Relaxed surfaces of Y2N (P-3m1)

Miller indices refer to the conventional cell with roughly a = 3.5 Å, c = 5.8 Å. A slab's termination, or an adsorbate's site, needn't be the most stable one. Unless it was free, the lattice is the bulk crystal's, which may come from another functional.

A (0001) slab (3 N and 6 Y atoms), relaxed in r2SCAN+rVV10:
9
Lattice="3.5039 0 0 -1.7519 3.0344 0 0 0 29.8391" pbc="T T F"
Y 1.752 1.011 7.619
N 0 0 8.996
Y 0 2.023 10.284
Y 1.752 1.011 13.592
N 0 0 14.92
Y 0 2.023 16.247
Y 1.752 1.011 19.555
N 0 0 20.843
Y 0 2.023 22.22

A (01-13) slab (9 N and 18 Y atoms), relaxed in r2SCAN+rVV10:
27
Lattice="3.5039 0 0 -1.7519 10.8706 0 0 0 29.6867" pbc="T T F"
Y 1.752 1.514 7.763
N 1.752 10.812 8.358
Y 0 9.337 8.828
Y 0 4.118 9.252
N 1.752 2.556 9.847
Y 0 0.959 10.518
Y 1.752 6.667 10.982
N 0 5.064 11.492
Y 1.752 3.53 12.065
Y 0 9.197 12.596
N 1.752 7.615 13.181
Y 0 6.039 13.734
Y 0 0.867 14.304
N 0 10.165 14.843
Y 1.752 8.592 15.383
Y 1.752 3.419 15.953
N 0 1.844 16.506
Y 1.752 0.261 17.091
Y 0 5.928 17.622
N 1.752 4.395 18.195
Y 0 2.792 18.704
Y 1.752 8.499 19.169
N 0 6.902 19.84
Y 1.752 5.341 20.435
Y 1.752 0.121 20.858
N 1.752 9.517 21.329
Y 0 7.944 21.924

A (01-12) slab (7 N and 14 Y atoms), relaxed in r2SCAN+rVV10:
21
Lattice="3.5039 0 0 0 8.4929 0 0 0 28.5197" pbc="T T F"
Y 1.752 1.623 7.754
N 0 8.437 7.976
Y 1.752 6.905 8.153
Y 0 3.796 9.779
N 1.752 2.154 10.002
Y 0 0.474 10.329
Y 1.752 5.996 11.862
N 0 4.334 12.126
Y 1.752 2.687 12.389
Y 0 8.15 14.038
N 1.752 6.505 14.26
Y 0 4.86 14.482
Y 1.752 1.83 16.13
N 0 0.184 16.394
Y 1.752 7.014 16.657
Y 0 4.043 18.191
N 1.752 2.363 18.518
Y 0 0.721 18.741
Y 1.752 6.105 20.366
N 0 4.573 20.544
Y 1.752 2.894 20.766

A (01-11) slab (6 N and 12 Y atoms), relaxed in r2SCAN+rVV10:
18
Lattice="3.5039 0 0 -1.7519 6.6713 0 0 0 29.4051" pbc="T T F"
Y 0 4.97 7.814
N 1.752 6.472 8.096
Y 1.752 1.475 8.283
Y 1.752 6.322 10.461
N 1.752 1.336 10.659
Y 0 2.97 10.896
Y 1.752 1.121 13.08
N 0 2.747 13.347
Y 1.752 4.383 13.641
Y 0 2.518 15.764
N 1.752 4.154 16.058
Y 0 5.78 16.325
Y 1.752 3.931 18.51
N 0 5.565 18.746
Y 0 0.58 18.944
Y 0 5.426 21.122
N 0 0.429 21.309
Y 1.752 1.931 21.592
